Relaxed surfaces of GeCo3Fe2 (P-3m1)

Miller indices refer to the conventional cell with roughly a = 4.0 Å, c = 4.9 Å. A slab's termination, or an adsorbate's site, needn't be the most stable one. Unless it was free, the lattice is the bulk crystal's, which may come from another functional.

A (10-12) slab (18 Co, 12 Fe and 6 Ge atoms, net moment 64.5 μB), relaxed in r2SCAN:
36
Lattice="4.0253 0 0 0 8.5549 0 0 0 24.2906" pbc="T T F"
Ge 0 2.868 6.982
Fe 0 5.709 7.119
Fe 0 0.045 7.152
Co 2.013 1.477 7.196
Co 2.013 4.296 7.207
Co 2.013 7.136 7.172
Ge 2.013 0.045 9.128
Fe 2.013 2.88 9.132
Co 0 4.297 9.127
Fe 2.013 5.726 9.099
Co 0 7.145 9.099
Co 0 1.489 9.161
Fe 0 0.04 11.128
Fe 0 2.902 11.146
Co 2.013 4.305 11.129
Ge 0 5.742 11.128
Co 2.013 1.466 11.157
Co 2.013 7.19 11.154
Co 0 1.46 13.137
Fe 2.013 5.748 13.145
Co 0 7.184 13.133
Fe 2.013 0.055 13.163
Ge 2.013 2.908 13.163
Co 0 4.344 13.162
Co 2.013 7.161 15.13
Ge 0 0.05 15.163
Co 2.013 1.505 15.192
Fe 0 2.924 15.192
Co 2.013 4.353 15.164
Fe 0 5.77 15.158
Fe 2.013 0.05 17.138
Co 0 1.514 17.119
Co 0 4.354 17.084
Co 0 7.173 17.095
Fe 2.013 2.941 17.172
Ge 2.013 5.782 17.309

A (0001) slab (18 Co, 12 Fe and 6 Ge atoms, net moment 65.8 μB), relaxed in r2SCAN:
36
Lattice="4.0253 0 0 0 6.9721 0 0 0 29.0122" pbc="T T F"
Ge 0 0.034 7.211
Co 2.013 1.155 8.039
Co 0 4.665 8.047
Fe 0 2.299 8.72
Fe 2.013 5.828 8.696
Co 2.013 3.488 9.462
Co 0 6.965 9.636
Fe 2.013 1.172 10.387
Fe 0 4.633 10.368
Co 0 2.325 11.182
Co 2.013 5.809 11.187
Ge 2.013 3.489 11.997
Ge 0 6.968 12.065
Co 2.013 1.169 12.887
Co 0 4.642 12.888
Fe 0 2.325 13.672
Fe 2.013 5.809 13.672
Co 2.013 3.487 14.493
Co 0 6.971 14.519
Fe 2.013 1.161 15.34
Fe 0 4.649 15.34
Co 0 2.317 16.125
Co 2.013 5.816 16.125
Ge 2.013 3.49 16.947
Ge 0 6.969 17.015
Co 2.013 1.161 17.83
Co 0 4.649 17.825
Fe 0 2.315 18.625
Fe 2.013 5.825 18.644
Co 2.013 3.493 19.377
Co 0 6.97 19.55
Fe 2.013 1.187 20.292
Fe 0 4.63 20.316
Co 0 2.331 20.973
Co 2.013 5.793 20.965
Ge 2.013 3.452 21.801

A (11-20) slab (18 Co, 12 Fe and 6 Ge atoms, net moment 64.5 μB), relaxed in r2SCAN:
36
Lattice="4.9574 0 0 0 6.9721 0 0 0 24.2033" pbc="T T F"
Ge 0 0 6.952
Fe 3.321 2.346 7.109
Fe 1.636 4.626 7.109
Co 2.479 0 7.156
Co 0.886 2.314 7.161
Co 4.071 4.658 7.161
Fe 1.644 1.146 9.079
Co 4.109 1.156 9.098
Ge 0 3.486 9.087
Co 2.479 3.486 9.1
Co 0.848 5.816 9.098
Fe 3.313 5.826 9.079
Ge 0 0 11.099
Co 2.479 0 11.114
Co 0.859 2.328 11.1
Fe 3.315 2.318 11.094
Co 4.099 4.644 11.1
Fe 1.642 4.654 11.094
Fe 1.642 1.168 13.109
Co 4.099 1.158 13.103
Ge 0 3.486 13.104
Co 2.479 3.486 13.09
Co 0.859 5.814 13.103
Fe 3.315 5.804 13.109
Ge 0 0 15.116
Co 2.479 0 15.103
Co 0.848 2.33 15.105
Fe 3.313 2.34 15.124
Fe 1.644 4.632 15.124
Co 4.109 4.642 15.105
Co 4.071 1.172 17.042
Co 2.479 3.486 17.047
Co 0.886 5.8 17.042
Fe 1.636 1.14 17.094
Fe 3.321 5.832 17.094
Ge 0 3.486 17.252

A (10-13) slab (42 Co, 28 Fe and 14 Ge atoms, net moment 150.7 μB), relaxed in r2SCAN:
84
Lattice="4.0253 0 0 0 23.1472 0 0 0 24.5924" pbc="T T F"
Ge 0 0.124 7.183
Co 2.013 1.488 7.49
Co 0 13.081 7.475
Fe 0 2.861 7.625
Fe 2.013 14.506 7.64
Co 2.013 4.195 7.94
Co 0 15.798 7.962
Fe 0 5.606 8.126
Fe 2.013 17.195 8.125
Co 2.013 7.007 8.401
Ge 0 8.403 8.437
Co 0 18.611 8.402
Ge 2.013 20.026 8.481
Co 2.013 9.8 8.866
Co 0 21.42 8.869
Fe 0 11.19 9.035
Fe 2.013 22.748 8.965
Co 2.013 12.612 9.221
Co 0 1.082 9.388
Fe 2.013 2.465 9.609
Fe 0 14.027 9.56
Co 0 3.863 9.83
Co 2.013 15.446 9.833
Ge 2.013 5.282 10.089
Ge 0 16.874 10.096
Co 0 6.693 10.349
Co 2.013 18.275 10.351
Fe 2.013 8.076 10.538
Fe 0 19.659 10.549
Co 0 9.466 10.777
Co 2.013 21.052 10.803
Fe 2.013 10.886 10.992
Fe 0 22.462 11.045
Co 2.013 0.697 11.301
Co 0 12.27 11.253
Ge 2.013 13.68 11.543
Ge 0 2.126 11.606
Co 2.013 3.538 11.843
Co 0 15.107 11.822
Fe 0 4.924 12.062
Fe 2.013 16.493 12.058
Co 2.013 6.335 12.296
Co 0 17.909 12.296
Fe 0 7.746 12.53
Fe 2.013 19.325 12.534
Co 2.013 9.133 12.749
Co 0 20.711 12.77
Ge 0 10.544 12.987
Ge 2.013 22.137 13.049
Co 0 0.401 13.339
Co 2.013 11.973 13.291
Fe 0 13.355 13.547
Fe 2.013 1.784 13.6
Co 0 3.204 13.815
Co 2.013 14.766 13.79
Fe 0 16.159 14.044
Fe 2.013 4.595 14.054
Co 0 5.978 14.244
Co 2.013 17.543 14.242
Ge 2.013 7.388 14.504
Ge 0 18.944 14.496
Co 0 8.807 14.762
Co 2.013 20.372 14.76
Fe 2.013 10.206 14.983
Fe 0 21.79 15.032
Co 0 11.589 15.204
Co 2.013 0.058 15.371
Fe 0 1.48 15.557
Fe 2.013 13.07 15.627
Co 2.013 2.87 15.727
Co 0 14.398 15.724
Ge 2.013 15.792 16.112
Ge 0 4.267 16.156
Co 2.013 5.663 16.192
Co 0 17.207 16.19
Fe 0 7.065 16.466
Fe 2.013 18.623 16.468
Co 0 20.02 16.631
Co 2.013 8.476 16.652
Fe 0 9.81 16.967
Fe 2.013 21.312 16.952
Co 2.013 11.182 17.102
Co 0 22.737 17.118
Ge 0 12.547 17.409
